Relaxed surfaces of Rb2Ba4TeMn5O18 (R-3m)

Miller indices refer to the conventional cell with roughly a = 5.7 Å, c = 42.2 Å. A slab's termination, or an adsorbate's site, needn't be the most stable one. Unless it was free, the lattice is the bulk crystal's, which may come from another functional.

A (01-12) slab (16 Ba, 20 Mn, 72 O, 8 Rb and 4 Te atoms), relaxed in r2SCAN+U:
120
Lattice="5.7172 0 0 0 14.4917 0 0 0 34.1632" pbc="T T F"
Rb 2.859 13.702 7.796
O 2.859 6.377 8.116
Ba 0 6.421 8.168
O 0 13.623 8.186
O 1.633 3.792 8.454
O 4.084 3.792 8.454
Mn 2.859 2.501 9.034
Ba 0 11.09 9.189
O 1.416 1.259 9.288
O 4.302 1.259 9.288
Mn 2.859 4.917 9.272
O 2.859 11.236 9.268
O 1.553 8.622 9.362
O 4.165 8.622 9.362
Te 0 -0.001 9.842
Mn 2.859 7.315 9.769
O 1.57 5.974 10.257
O 4.148 5.974 10.257
Mn 2.859 9.661 10.317
O 1.388 13.223 10.43
O 4.33 13.223 10.43
O 2.859 3.447 10.569
Ba 0 3.438 10.677
Mn 2.859 12.085 10.96
O 1.627 10.659 11.321
O 4.09 10.659 11.321
O 2.859 8.143 11.491
O 0 0.817 11.6
Ba 0 8.055 11.706
Rb 2.859 0.852 11.799
Ba 2.859 5.468 12.779
Rb 0 12.495 12.792
O 2.859 12.581 12.914
O 0 5.277 12.955
O 1.224 2.713 13.167
O 4.494 2.713 13.167
Mn 0 1.326 13.57
Ba 2.859 9.935 13.836
Mn 0 3.753 14.12
O 0 10.009 14.117
O 1.497 0.164 14.172
O 4.22 0.164 14.172
O 1.277 7.463 14.21
O 4.44 7.463 14.21
Mn 0 6.124 14.658
Te 2.859 13.361 14.684
O 1.276 4.79 15.111
O 4.441 4.79 15.111
O 0 2.241 15.229
Mn 0 8.496 15.214
O 1.497 12.071 15.192
O 4.22 12.071 15.192
Ba 2.859 2.324 15.48
Mn 0 10.917 15.793
O 1.225 9.516 16.181
O 4.492 9.516 16.181
O 0 6.96 16.366
Ba 2.859 6.838 16.526
O 2.859 14.137 16.463
Rb 0 14.251 16.577
Ba 0 4.273 17.637
Rb 2.859 11.351 17.587
O 0 11.465 17.7
O 2.859 4.15 17.797
O 1.634 1.594 17.982
O 4.083 1.594 17.982
Mn 2.859 0.193 18.37
Ba 0 8.787 18.682
Mn 2.859 2.615 18.949
O 2.859 8.869 18.934
O 1.362 13.531 18.971
O 4.356 13.531 18.971
O 1.582 6.32 19.052
O 4.135 6.32 19.052
Mn 2.859 4.986 19.505
Te 0 12.241 19.479
O 2.859 1.101 20.046
O 1.582 3.648 19.953
O 4.136 3.648 19.953
Mn 2.859 7.358 20.043
O 1.362 10.945 19.991
O 4.356 10.945 19.991
Ba 0 1.175 20.327
Mn 2.859 9.785 20.593
O 1.635 8.398 20.995
O 4.082 8.398 20.995
O 2.859 5.834 21.208
O 0 13.02 21.249
Ba 0 5.644 21.384
Rb 2.859 13.107 21.371
Rb 0 10.258 22.364
Ba 2.859 3.058 22.458
O 2.859 10.292 22.564
O 0 2.966 22.672
O 1.232 0.45 22.842
O 4.485 0.45 22.842
Mn 0 13.516 23.203
Ba 2.859 7.673 23.486
O 0 7.663 23.594
O 1.471 12.377 23.733
O 4.246 12.377 23.733
Mn 0 1.448 23.846
O 1.289 5.135 23.906
O 4.428 5.135 23.906
Te 2.859 11.112 24.322
Mn 0 3.795 24.394
O 1.306 2.488 24.801
O 4.411 2.488 24.801
Mn 0 6.193 24.89
O 1.443 9.85 24.876
O 4.274 9.85 24.876
O 0 14.365 24.896
Ba 2.859 0.021 24.974
Mn 0 8.609 25.129
O 1.226 7.317 25.708
O 4.491 7.317 25.708
O 0 4.733 26.046
Ba 2.859 4.692 25.995
O 2.859 11.978 25.978
Rb 0 11.899 26.367

A (1 1 -2 12) slab (24 Ba, 30 Mn, 108 O, 12 Rb and 6 Te atoms), relaxed in r2SCAN+U:
180
Lattice="9.9015 0 0 3.3017 18.1619 0 0 0 30.0026" pbc="T T F"
O 6.207 13.832 7.807
Rb 9.747 10.06 8.479
O 5.747 16.147 8.454
O 1.807 3.754 8.622
O 10.72 7.116 8.593
O 5.775 0.729 8.735
Mn 4.958 14.368 8.812
O 8.45 1.064 8.904
Mn 1.668 5.462 8.868
Ba 3.262 1.458 8.995
O 7.187 3.471 9.143
O 4.031 12.847 9.177
O 9.118 12.751 9.169
Mn 6.992 1.721 9.267
Ba 8.206 15.173 9.324
O 3.585 15.497 9.447
O 2.984 6.432 9.534
Te 3.17 10.983 9.512
Ba 8.211 6.373 9.618
O 2.327 9.132 9.78
O 7.558 8.951 9.896
O 1.03 0.046 9.967
Rb 6.661 11.794 10.025
Mn 5.036 16.464 10.101
O 11.566 11.838 10.174
Mn 1.586 7.518 10.276
O 4.859 2.89 10.411
O 10.739 5.498 10.443
O 5.734 14.65 10.419
Ba 9.852 2.867 10.459
O 10.61 14.46 10.627
Rb 4.938 8.088 10.688
Mn 9.869 12.713 10.734
O 5.88 5.449 10.824
Mn 6.394 3.663 10.911
Ba 11.747 17.245 10.89
O 6.506 17.421 10.936
O 7.188 1.829 11.047
O 9.851 8.167 10.968
O 4.148 10.864 11.112
O 9.026 10.861 11.32
O 2.37 1.897 11.506
Te 8.255 9.117 11.643
O 8.48 13.678 11.589
Mn 1.701 0.122 11.718
Ba 3.316 4.634 11.726
O 7.987 4.593 11.686
Ba 3.276 13.772 11.711
O 4.281 16.564 11.913
O 7.483 7.316 12.017
O 2.514 7.29 12.077
O 9.208 16.427 12.142
O 6.643 9.98 12.307
Mn 9.925 14.61 12.369
Ba 4.937 1.047 12.533
O 10.087 1.027 12.486
Mn 6.635 5.615 12.543
Rb 11.521 10.179 12.472
O 10.649 12.948 12.643
O 5.889 3.87 12.708
O 5.68 12.521 12.769
Mn 4.996 10.774 12.973
O 0.924 3.702 13.083
Rb 9.909 6.324 13.099
O 11.398 15.6 13.145
O 4.872 6.457 13.158
Ba 6.637 15.6 13.176
Mn 1.651 1.991 13.279
O 9.019 9.153 13.421
O 2.414 0.254 13.486
O 4.079 9.095 13.482
O 7.338 0.109 13.745
O 3.562 11.765 13.719
Ba 8.278 11.921 13.807
Te 3.304 7.363 13.857
Mn 9.913 16.522 13.898
Ba 8.243 2.81 13.983
O 3.062 2.946 14.035
O 9.164 14.795 14.124
O 7.479 5.463 14.349
O 2.514 5.632 14.26
O 4.22 14.472 14.32
Mn 4.963 12.73 14.502
O 1.727 8.261 14.56
Rb 6.601 8.326 14.666
O 5.684 10.999 14.696
Ba 3.324 17.341 14.677
O 8.431 17.423 14.701
Mn 1.649 3.933 14.821
O 0.947 2.171 14.99
O 10.607 10.759 15.014
Mn 9.905 8.997 15.183
O 5.869 1.932 15.308
Rb 4.953 4.605 15.339
O 6.424 13.669 15.303
Ba 11.531 13.752 15.329
O 9.826 4.67 15.444
Mn 6.591 0.201 15.502
O 9.04 7.298 15.744
O 4.075 7.467 15.655
O 10.635 16.62 15.684
O 5.692 16.297 15.881
O 8.492 9.984 15.969
Ba 3.31 10.121 16.022
Te 8.249 5.567 16.147
Mn 4.943 14.57 16.107
Ba 3.276 1.009 16.198
O 7.992 1.165 16.285
O 4.215 12.821 16.259
O 7.474 3.835 16.522
O 9.14 12.676 16.519
O 2.535 3.777 16.583
Mn 9.903 10.94 16.725
O 6.682 6.473 16.846
Ba 8.219 15.492 16.83
Rb 1.645 6.607 16.905
O 10.63 9.228 16.921
O 3.458 15.492 16.86
Mn 6.558 2.156 17.031
O 5.873 0.409 17.235
O 5.665 9.06 17.296
O 4.206 18.143 17.361
Rb 9.934 2.752 17.533
Mn 4.919 7.316 17.461
Ba 6.616 11.884 17.473
O 11.368 11.904 17.519
Mn 4.931 16.482 17.636
O 4.911 2.951 17.697
O 9.04 5.64 17.927
O 5.647 14.665 17.862
O 4.071 5.614 17.988
O 10.574 14.529 18.091
O 3.566 8.337 18.318
Ba 8.237 8.296 18.279
Mn 9.853 12.808 18.287
Ba 11.579 17.32 18.294
Te 3.298 3.813 18.361
O 6.376 17.414 18.416
O 9.184 11.033 18.499
O 2.528 2.069 18.684
O 7.405 2.066 18.892
O 1.702 4.763 19.036
O 4.365 11.102 18.958
Mn 5.16 9.267 19.093
O 8.349 13.671 19.068
Ba 3.108 13.848 19.116
O 5.674 7.481 19.18
Mn 1.685 0.217 19.27
Rb 6.615 4.843 19.316
O 4.245 16.632 19.377
Ba 11.603 10.064 19.546
O 10.716 7.432 19.561
O 6.694 10.04 19.593
O 9.122 16.442 19.586
Mn 9.968 5.412 19.728
O 9.889 1.093 19.83
Mn 9.819 14.628 19.903
Rb 4.893 1.138 19.979
O 10.524 12.884 20.038
O 3.995 3.979 20.108
O 9.227 3.799 20.224
Ba 3.343 6.557 20.387
Te 8.384 1.947 20.492
O 8.57 6.498 20.47
O 11.27 15.595 20.557
Mn 4.561 11.209 20.738
Ba 6.65 15.92 20.682
O 7.523 0.084 20.827
O 2.436 0.18 20.835
O 4.368 9.459 20.862
Ba 8.291 11.473 21.01
Mn 9.885 7.468 21.137
O 3.103 11.866 21.101
Mn 9.898 16.724 21.193
O 5.778 12.202 21.267
O 10.735 5.814 21.411
O 9.747 9.176 21.382
Rb 1.807 2.871 21.526
O 9.108 14.945 21.55
O 8.649 17.261 22.197

A (0001) slab (16 Ba, 20 Mn, 72 O, 8 Rb and 4 Te atoms), relaxed in r2SCAN+U with the first 44 atoms held:
120
Lattice="5.7172 0 0 0 19.8031 0 0 0 30.0105" pbc="T T F"
Mn 2.859 1.651 12.569
Mn 0 6.601 12.569
Mn 2.859 11.552 12.569
Mn 0 16.503 12.569
O 1.583 0.914 13.803
O 4.134 0.914 13.803
O 2.859 3.124 13.803
O 1.276 5.865 13.803
O 4.441 5.865 13.803
O 0 8.075 13.803
O 1.583 10.816 13.803
O 4.134 10.816 13.803
O 2.859 13.026 13.803
O 1.276 15.767 13.803
O 4.441 15.767 13.803
O 0 17.977 13.803
Ba 0 3.301 13.883
Ba 2.859 8.252 13.883
Ba 0 13.203 13.883
Ba 2.859 18.154 13.883
Mn 2.859 1.651 15.005
Mn 0 6.602 15.005
Mn 2.859 11.552 15.005
Mn 0 16.503 15.005
Ba 0 0 16.128
Ba 2.859 4.951 16.128
Ba 0 9.902 16.128
Ba 2.859 14.853 16.128
O 2.859 0.178 16.207
O 1.583 2.387 16.207
O 4.134 2.387 16.207
O 0 5.128 16.207
O 1.276 7.338 16.207
O 4.441 7.338 16.207
O 2.859 10.079 16.207
O 1.583 12.289 16.207
O 4.134 12.289 16.207
O 0 15.03 16.207
O 1.276 17.24 16.207
O 4.441 17.24 16.207
Mn 2.859 1.651 17.441
Mn 0 6.602 17.441
Mn 2.859 11.553 17.441
Mn 0 16.503 17.441
Te 0 0.075 8.036
Te 2.859 4.964 8.05
O 1.425 0.882 8.931
O 4.292 0.882 8.931
Rb 0 13.265 8.86
O 0 18.282 8.927
O 2.859 3.318 8.951
O 1.463 5.753 8.955
O 4.255 5.753 8.955
O 0 8.164 9.148
Rb 2.859 8.449 9.074
O 2.859 13.16 9.23
Rb 2.859 17.984 9.245
O 1.562 10.918 9.303
O 4.155 10.918 9.303
O 1.331 15.758 9.254
O 4.387 15.758 9.254
Rb 0 3.384 9.4
Mn 2.859 11.69 9.903
Mn 2.859 1.663 10.091
Mn 0 6.759 10.093
Mn 0 16.309 10.069
O 2.859 0.241 11.286
O 1.639 2.352 11.311
O 4.078 2.352 11.311
O 1.249 7.319 11.35
O 4.469 7.319 11.35
O 0 5.132 11.442
Ba 0 9.932 11.422
O 2.859 10.111 11.447
O 1.64 12.301 11.401
O 4.077 12.301 11.401
Ba 2.859 14.854 11.44
O 0 15.04 11.399
O 1.239 17.264 11.436
O 4.479 17.264 11.436
Ba 0 19.676 11.63
Ba 2.859 5.049 11.667
Ba 0 13.105 18.344
Ba 2.859 18.282 18.381
O 1.62 0.891 18.575
O 4.097 0.891 18.575
O 2.859 3.115 18.611
Ba 0 3.301 18.57
O 1.219 5.854 18.609
O 4.498 5.854 18.609
O 0 8.043 18.563
Ba 2.859 8.222 18.589
O 2.859 13.023 18.568
O 1.61 10.836 18.661
O 4.107 10.836 18.661
O 1.219 15.803 18.7
O 4.498 15.803 18.7
O 0 17.914 18.723
Mn 2.859 1.847 19.942
Mn 2.859 11.397 19.917
Mn 0 16.492 19.92
Mn 0 6.466 20.108
Rb 2.859 14.771 20.61
O 1.296 7.237 20.708
O 4.421 7.237 20.708
Rb 0 0.172 20.765
O 1.528 2.398 20.756
O 4.189 2.398 20.756
O 0 4.996 20.781
Rb 0 9.706 20.936
O 2.859 9.992 20.863
O 1.396 12.404 21.054
O 4.321 12.404 21.054
O 0 14.84 21.063
O 1.434 17.275 21.077
O 4.283 17.275 21.077
O 2.859 19.679 21.087
Rb 2.859 4.89 21.151
Te 0 13.192 21.961
Te 2.859 18.08 21.975

A (1 1 -2 12) slab (24 Ba, 30 Mn, 108 O, 12 Rb and 6 Te atoms), relaxed in r2SCAN+U:
180
Lattice="9.9015 0 0 3.3017 18.1619 0 0 0 29.0696" pbc="T T F"
O 9.115 4.727 7.787
O 10.584 10.42 7.913
Rb 4.782 4.67 7.98
O 5.782 1.784 8.136
O 10.17 16.592 8.162
Mn 6.666 0.13 8.383
Mn 9.586 8.947 8.429
O 8.977 7.274 8.46
O 6.615 13.788 8.528
Ba 11.651 14.139 8.545
O 4.024 7.461 8.708
O 5.785 16.352 8.844
O 8.353 10.048 9.023
O 7.954 1.121 9.066
Te 8.125 5.499 9.082
Ba 3.308 10.119 9.136
O 4.114 12.987 9.078
Mn 5.128 14.491 9.06
Ba 3.252 0.974 9.155
O 2.622 3.569 9.447
O 6.601 6.503 9.418
O 9.318 12.741 9.404
O 7.16 3.875 9.491
Rb 1.651 6.295 9.46
Mn 9.925 10.992 9.617
O 3.476 15.58 9.714
Mn 6.509 2.126 9.838
Ba 8.161 15.516 9.753
O 10.499 9.123 9.95
O 5.85 0.202 9.975
Rb 9.895 2.752 10.138
Mn 4.807 7.326 10.236
O 5.608 9.049 10.182
Ba 6.656 11.925 10.334
O 0.957 0.12 10.357
O 11.422 11.85 10.376
Mn 4.903 16.525 10.463
O 4.887 2.758 10.554
O 9.054 5.604 10.695
O 4.071 5.485 10.831
O 5.625 14.735 10.804
O 10.709 14.599 10.958
Te 3.294 3.737 11.195
O 3.485 8.275 11.168
Mn 9.961 12.857 11.183
Ba 11.625 17.399 11.2
Ba 8.148 8.331 11.338
O 6.354 17.465 11.301
O 9.205 11.148 11.378
O 7.465 1.888 11.615
O 2.512 1.98 11.601
O 4.218 10.97 11.701
O 1.676 4.636 11.843
Mn 4.963 9.164 11.939
O 8.487 13.779 11.913
Ba 3.369 13.753 11.959
Mn 1.645 0.28 12.101
Rb 6.538 4.828 12.055
O 5.678 7.504 12.168
O 4.212 16.708 12.241
O 10.61 7.138 12.354
Mn 9.934 5.382 12.551
O 9.217 16.456 12.556
Rb 4.952 0.935 12.651
O 9.81 1.085 12.68
O 6.437 10.147 12.693
Mn 9.941 14.746 12.733
Ba 11.561 10.191 12.763
O 10.678 12.976 12.932
O 9.014 3.716 13.008
O 4.056 3.824 12.979
O 5.705 12.824 13.24
O 8.492 6.375 13.318
Te 8.245 1.974 13.388
Ba 3.302 6.514 13.376
Mn 4.965 11.088 13.437
Ba 6.598 15.604 13.441
O 11.336 15.695 13.513
O 4.212 9.361 13.701
O 7.467 0.22 13.772
O 2.524 0.082 13.913
O 9.157 9.086 13.864
O 6.668 2.878 14.111
Mn 9.899 7.335 14.075
Ba 8.268 11.961 14.143
Rb 1.646 2.942 14.219
O 3.489 12.009 14.215
O 10.619 5.606 14.27
Mn 9.918 16.682 14.303
O 9.216 14.904 14.435
O 5.64 5.392 14.639
Mn 4.937 3.613 14.77
O 4.236 14.69 14.804
Ba 6.586 8.336 14.93
O 11.366 8.287 14.859
Rb 3.307 17.354 14.854
Mn 4.956 12.96 14.998
O 8.187 17.417 14.963
O 9.029 2.051 15.16
O 5.698 11.21 15.21
O 4.086 1.914 15.301
O 10.643 10.935 15.372
O 3.519 4.6 15.56
Ba 8.257 4.692 15.633
Mn 9.89 9.208 15.636
Te 3.308 0.16 15.685
Ba 11.553 13.781 15.697
O 9.15 7.472 15.834
O 6.363 13.92 15.755
O 4.177 7.32 16.142
O 10.799 16.471 16.095
O 5.841 16.58 16.065
Mn 4.914 5.549 16.34
Ba 3.294 10.105 16.31
O 1.743 1.048 16.393
Rb 6.601 1.198 16.422
O 8.418 10.149 16.381
O 5.638 3.839 16.518
Mn 4.921 14.914 16.523
O 4.246 13.157 16.72
O 0.741 3.587 16.832
O 9.178 12.792 16.906
Mn 9.908 1.852 16.971
Rb 8.317 15.468 17.019
Ba 1.585 6.544 17.115
Mn 9.891 11.131 17.135
O 6.368 6.517 17.16
O 3.278 15.66 17.231
O 10.637 9.327 17.372
O 4.089 0.246 17.458
O 9.041 0.152 17.472
O 5.65 9.148 17.695
Ba 6.707 11.964 17.735
O 8.501 2.829 17.771
Ba 3.231 2.897 17.873
Mn 4.895 7.439 17.89
O 11.37 12.021 17.905
Te 11.562 16.559 17.878
O 4.147 5.696 18.116
O 10.785 14.81 18.244
O 9.23 5.56 18.269
O 5.802 14.694 18.38
O 9.969 17.538 18.52
Mn 9.952 3.77 18.608
O 0.695 2.013 18.716
O 3.433 8.446 18.698
Ba 8.199 8.368 18.738
Mn 10.047 12.97 18.837
O 9.247 11.247 18.891
Rb 4.961 17.544 18.934
O 5.705 1.932 19.099
O 4.357 11.173 19.124
Mn 5.045 0.007 19.236
Ba 6.694 4.779 19.32
O 1.478 4.715 19.357
Mn 4.929 9.303 19.458
Rb 3.302 13.998 19.611
O 7.697 16.42 19.582
O 12.234 16.727 19.626
O 5.537 7.555 19.669
O 8.255 13.794 19.657
Ba 8.302 1.16 19.919
Ba 11.546 10.177 19.937
O 3.6 1.013 20.008
Mn 9.727 5.803 20.012
O 10.742 7.307 19.992
Te 6.731 14.798 19.993
O 6.501 10.248 20.051
O 9.071 3.943 20.229
O 10.831 12.834 20.365
Ba 3.205 6.155 20.529
O 8.241 6.508 20.545
Mn 5.269 11.35 20.645
O 5.877 13.022 20.614
Mn 4.888 2.004 20.69
O 5.771 0.349 20.937
O 4.684 3.703 20.911
Rb 10.075 15.626 21.094
O 4.272 9.875 21.16
O 5.747 15.57 21.291

A (10-11) slab (24 Ba, 30 Mn, 108 O, 12 Rb and 6 Te atoms), relaxed in r2SCAN+U:
180
Lattice="11.4336 0 0 2.8593 14.2068 0 0 0 30.6528" pbc="T T F"
Te 11.422 0.052 8.151
O 5.744 10.953 8.528
Ba 8.667 10.964 8.517
Ba 2.842 10.574 8.58
O 11.465 10.853 8.552
O 12.905 13.139 8.675
O 4.241 13.166 8.703
O 6.937 13.15 8.815
O 10.11 13.091 8.946
O 11.434 5.999 9.066
Ba 2.868 6.102 9.137
O 5.731 6.059 9.084
Ba 8.577 6.214 9.094
Rb 8.392 1.513 9.276
Rb 2.955 1.594 9.318
O 11.408 1.306 9.49
O 10.135 8.496 9.532
O 12.771 8.47 9.513
O 4.43 8.563 9.486
O 7.051 8.561 9.514
O 5.665 1.509 9.654
Mn 5.739 12.32 9.848
Mn 11.374 12.267 9.777
Mn 5.739 9.84 10.043
Mn 11.485 9.786 10.092
O 1.244 3.672 10.167
O 4.473 3.745 10.194
O 6.974 3.743 10.22
O 10.181 3.671 10.168
Mn 11.436 7.392 10.337
Mn 5.732 7.457 10.331
Mn 11.43 4.968 10.635
O 4.47 11.109 10.627
Mn 5.725 5.034 10.685
O 12.765 10.983 10.688
O 10.232 11.072 10.679
O 6.961 11.164 10.654
Mn 11.419 2.564 11.046
Mn 5.733 2.597 11.069
O 1.285 6.275 11.238
O 10.15 6.291 11.231
O 4.437 6.375 11.238
O 7.01 6.371 11.243
Rb 8.593 13.403 11.303
Rb 2.839 13.275 11.422
O 5.693 13.527 11.371
O 11.467 13.501 11.432
O 11.45 8.732 11.703
O 5.73 8.835 11.668
O 9.925 1.641 11.945
Ba 2.861 8.791 11.944
Ba 8.594 8.778 11.914
O 1.499 1.633 11.952
O 4.188 1.683 11.988
O 7.217 1.671 11.968
O 11.428 3.964 12.263
O 5.704 4.082 12.311
Ba 2.853 4.099 12.509
Ba 8.579 4.105 12.481
Te 2.851 0.601 12.871
Te 8.581 0.588 12.859
Ba 11.45 11.273 13.24
Ba 5.722 11.269 13.264
O 2.862 11.428 13.494
O 8.584 11.437 13.456
O 7.076 13.73 13.725
O 10.066 13.744 13.742
Ba 5.717 6.646 13.785
Ba 11.437 6.692 13.774
O 4.365 13.722 13.75
O 12.803 13.744 13.779
O 2.855 6.585 14.023
O 8.578 6.6 13.999
O 2.845 1.884 14.335
O 8.572 1.894 14.303
Rb 5.712 2.07 14.376
Rb 11.432 2.053 14.375
O 7.304 9.083 14.439
O 9.857 9.076 14.443
O 4.136 9.072 14.464
O 13.018 9.07 14.462
Mn 8.586 12.865 14.716
Mn 2.855 12.859 14.754
Mn 2.86 10.382 15.047
Mn 8.583 10.392 15.016
O 1.629 4.241 15.09
O 4.076 4.244 15.092
O 7.351 4.254 15.06
O 9.8 4.25 15.061
Mn 2.86 7.962 15.338
Mn 8.575 7.974 15.315
Mn 2.852 5.543 15.638
Mn 8.576 5.553 15.607
O 4.084 11.682 15.594
O 7.359 11.692 15.561
O 9.807 11.694 15.563
O 13.069 11.685 15.593
Mn 2.85 3.07 15.938
Mn 8.58 3.077 15.9
O 1.578 6.859 16.21
O 4.131 6.852 16.214
O 7.299 6.863 16.189
O 9.851 6.865 16.191
Rb 5.724 13.865 16.277
Rb 11.436 13.883 16.279
O 8.591 14.051 16.319
O 2.863 14.041 16.35
O 8.58 9.35 16.629
O 2.857 9.335 16.654
O 1.369 2.191 16.912
O 4.36 2.206 16.929
O 7.071 2.213 16.903
O 10.066 2.191 16.875
Ba 11.431 9.243 16.879
Ba 5.718 9.289 16.869
O 2.851 4.499 17.198
O 8.573 4.507 17.16
Ba 5.713 4.666 17.39
Ba 11.419 4.662 17.413
Te 5.725 1.127 17.782
Te 11.429 1.14 17.795
Ba 8.582 11.836 18.144
Ba 2.856 11.83 18.173
O 5.731 11.853 18.342
O 11.441 11.972 18.391
O 4.388 0.046 18.665
O 1.359 0.058 18.686
O 7.078 0.096 18.702
O 10.085 0.087 18.708
Ba 8.573 7.142 18.71
Ba 2.841 7.156 18.74
O 11.418 7.202 18.95
O 5.705 7.099 18.985
O 11.401 2.434 19.222
Rb 8.596 2.66 19.232
O 5.743 2.408 19.283
Rb 2.843 2.533 19.351
O 4.425 9.564 19.41
O 6.998 9.559 19.415
O 12.718 9.643 19.422
O 10.15 9.661 19.415
Mn 5.703 13.338 19.585
Mn 11.451 13.371 19.608
O 4.474 4.77 19.999
O 6.965 4.827 20.027
O 1.203 4.863 19.975
O 10.104 4.952 19.967
Mn 5.71 10.901 19.968
Mn 11.438 10.967 20.018
Mn 5.703 8.478 20.321
Mn 11.432 8.543 20.316
O 4.461 12.191 20.433
O 6.962 12.19 20.46
O 10.192 12.263 20.487
O 12.688 12.264 20.485
Mn 5.696 6.095 20.611
Mn 11.383 6.15 20.562
Mn 5.697 3.614 20.805
Mn 11.495 3.669 20.877
O 2.912 0.219 20.999
O 4.384 7.373 21.139
O 12.733 7.439 21.121
O 10.097 7.465 21.141
O 8.603 0.422 21.164
O 7.005 7.372 21.168
Rb 5.622 0.135 21.335
Rb 0.186 0.216 21.378
Ba 8.566 9.832 21.517
Ba 2.857 9.72 21.559
O 5.704 9.876 21.569
O 11.434 9.935 21.587
O 1.326 2.844 21.707
O 4.499 2.784 21.839
O 7.196 2.77 21.951
O 9.965 2.796 21.979
Ba 2.769 4.969 22.137
O 5.691 4.982 22.126
O 11.404 5.082 22.102
Ba 8.592 5.361 22.074
Te 8.588 1.677 22.503

A (1 1 -2 18) slab (24 Ba, 30 Mn, 108 O, 12 Rb and 6 Te atoms), relaxed in r2SCAN+U with the first 72 atoms held:
180
Lattice="9.9015 0 0 3.3017 22.2101 0 0 0 28.9584" pbc="T T F"
O 1.732 0.863 12.641
O 3.539 4.502 12.564
O 1.475 8.268 12.643
Ba 8.253 11.953 12.622
Rb 8.254 19.317 12.575
Ba 8.253 4.586 12.666
Ba 6.603 8.319 12.704
O 3.479 12.003 12.683
Ba 6.603 15.686 12.66
O 3.223 19.408 12.685
Rb 6.602 0.954 12.751
O 11.317 15.77 12.762
O 5.659 3.556 13.341
Mn 9.904 1.487 13.398
Mn 4.952 5.277 13.506
O 9.167 7.283 13.453
O 5.689 11.018 13.494
O 9.197 14.825 13.541
O 10.771 18.358 13.548
O 7.387 22.025 13.505
O 0.708 3.239 13.602
O 4.216 7.046 13.648
Mn 9.903 9.032 13.571
Mn 4.953 12.787 13.636
O 5.82 18.249 13.638
Te 11.554 20.137 13.571
O 12.337 21.916 13.594
O 10.64 10.781 13.689
Mn 9.903 16.577 13.744
O 4.246 14.508 13.802
O 8.49 2.294 14.38
Ba 3.302 9.745 14.438
Rb 3.303 17.11 14.391
Ba 3.302 2.378 14.482
Ba 1.652 6.111 14.52
O 6.426 6.061 14.459
O 8.43 9.796 14.499
Ba 11.554 13.478 14.476
O 8.173 17.201 14.502
O 9.984 20.866 14.457
O 6.366 13.562 14.578
Rb 4.953 20.957 14.567
O 0.708 1.348 15.157
Mn 8.255 21.489 15.215
Mn 9.903 3.069 15.322
O 4.216 5.075 15.269
O 10.64 8.81 15.31
O 12.337 19.817 15.321
O 5.659 1.031 15.418
Mn 4.953 6.824 15.387
O 4.246 12.618 15.357
O 5.82 16.151 15.364
Te 6.603 17.929 15.387
O 7.387 19.708 15.41
O 9.167 4.838 15.465
O 5.689 8.573 15.505
Mn 9.904 10.579 15.452
O 10.771 16.042 15.454
O 9.197 12.301 15.618
Mn 4.952 14.37 15.56
O 3.539 0.086 16.196
Rb 8.254 14.902 16.207
Ba 8.253 0.171 16.299
O 1.475 3.853 16.275
Ba 6.603 3.904 16.336
Ba 8.253 7.538 16.254
O 3.479 7.588 16.316
Ba 6.603 11.27 16.292
O 3.223 14.993 16.318
O 5.034 18.658 16.273
O 11.317 11.355 16.395
Rb 9.904 18.749 16.383
O 4.842 7.705 6.543
Mn 4.833 8.648 7.813
O 5.617 10.2 7.986
O 3.451 9.19 8.767
O 1.429 5.424 8.858
O 9.09 12.674 8.943
Rb 6.573 5.622 8.955
O 3.819 17.943 8.979
O 11.746 12.861 9.246
Ba 6.631 20.404 9.196
O 5.547 8.111 9.334
Ba 6.586 13.027 9.322
O 5.193 15.502 9.592
O 9.031 4.105 9.681
Mn 10.299 13.457 9.732
Mn 4.986 9.927 9.777
Mn 10.094 5.929 9.857
Mn 4.852 17.101 9.932
O 2.407 0.318 10.029
Te 8.248 2.457 9.953
O 4.275 4.249 9.961
O 10.666 7.684 10.006
O 4.268 11.627 10.036
O 10.548 15.194 10.005
Rb 1.877 3.072 10.34
Ba 1.646 10.204 10.602
O 6.12 18.114 10.554
O 6.685 3.039 10.71
Ba 3.279 6.608 10.667
Rb 13.092 21.537 10.712
O 8.462 6.667 10.799
O 6.43 10.628 10.764
O 8.02 21.508 10.851
Ba 11.412 17.839 10.989
Ba 3.219 14.185 11.101
O 8.187 14.316 11.075
O 9.123 1.924 11.548
Mn 4.892 3.787 11.51
O 4.254 9.544 11.476
O 10.499 13.181 11.503
O 4.096 17.063 11.516
O 10.643 5.737 11.586
Te 3.3 0.193 11.724
Mn 9.837 7.502 11.675
Mn 4.952 11.282 11.744
O 5.653 20.503 11.678
O 4.066 1.913 11.764
O 5.68 5.495 11.774
O 9.174 9.287 11.844
Mn 9.713 14.979 11.756
O 10.86 20.34 11.837
O 5.667 13.058 11.89
O 9.172 16.749 12
Mn 4.908 18.858 12.008
Mn 3.349 19.208 16.95
O 8.986 21.317 16.959
O 9.189 2.799 17.068
O 5.682 6.569 17.114
O 7.298 17.727 17.122
Mn 5.143 0.877 17.203
Mn 9.904 4.574 17.214
O 9.176 10.362 17.185
O 10.79 13.944 17.194
Te 11.556 15.663 17.235
Mn 5.019 8.355 17.283
O 12.505 17.563 17.28
O 4.213 10.119 17.372
Mn 9.964 12.069 17.449
O 5.733 13.932 17.41
O 4.161 21.003 17.442
O 4.357 2.675 17.455
O 10.602 6.312 17.482
O 6.669 1.541 17.884
Ba 1.735 1.672 17.858
Ba 6.746 20.228 17.969
O 10.138 16.559 18.108
O 8.426 5.228 18.195
O 6.394 9.189 18.16
O 8.171 12.817 18.249
Rb 5.066 16.53 18.246
Ba 1.675 9.248 18.291
Ba 3.309 5.652 18.356
O 12.036 19.953 18.403
Rb 3.077 12.785 18.619
O 0.687 4.229 18.922
O 2.547 15.539 18.93
O 4.308 0.662 18.953
O 4.19 8.172 18.952
O 10.581 11.608 18.998
Te 6.608 13.399 19.006
Mn 3.403 20.964 19.026
Mn 4.762 9.928 19.101
Mn 4.557 2.399 19.227
Mn 9.87 5.929 19.181
O 5.825 11.751 19.277
O 9.663 0.354 19.367
Ba 8.27 2.829 19.636
O 9.309 7.745 19.625
O 3.11 2.995 19.713
Ba 11.528 17.663 19.762
O 5.767 3.182 20.016
Rb 8.283 10.234 20.003
O 4.435 20.121 19.98
O 3.526 10.432 20.1
O 1.503 6.666 20.192
O 9.238 5.656 20.973
Mn 10.023 7.208 21.146
O 10.014 8.151 22.416
